Relaxed crystal structures

K2MnPdF6 (P4/mmm), relaxed in r2SCAN+U:
{"group": "P4/mmm", "cell": {"a": 4.233, "c": 8.432}, "sites": [["K", "2h", 0.5, 0.5, 0.2527], ["Mn", "1a", 0, 0, 0], ["Pd", "1b", 0, 0, 0.5], ["F", "2f", 0, 0.5, 0], ["F", "2e", 0, 0.5, 0.5], ["F", "2g", 0, 0, 0.2426]]}

Tl2MnPdF6 (P4/mmm), relaxed in r2SCAN+U:
{"group": "P4/mmm", "cell": {"a": 4.276, "c": 8.517}, "sites": [["Tl", "2h", 0.5, 0.5, 0.2524], ["Mn", "1a", 0, 0, 0], ["Pd", "1b", 0, 0, 0.5], ["F", "2f", 0, 0.5, 0], ["F", "2e", 0, 0.5, 0.5], ["F", "2g", 0, 0, 0.2426]]}

AgMnF3 (I4/mcm), relaxed in r2SCAN+U:
{"group": "I4/mcm", "cell": {"a": 5.701, "c": 8.276}, "sites": [["Ag", "4b", 0, 0.5, 0.25], ["Mn", "4c", 0, 0, 0], ["F", "4a", 0, 0, 0.25], ["F", "8h", 0.1709, 0.6709, 0]]}
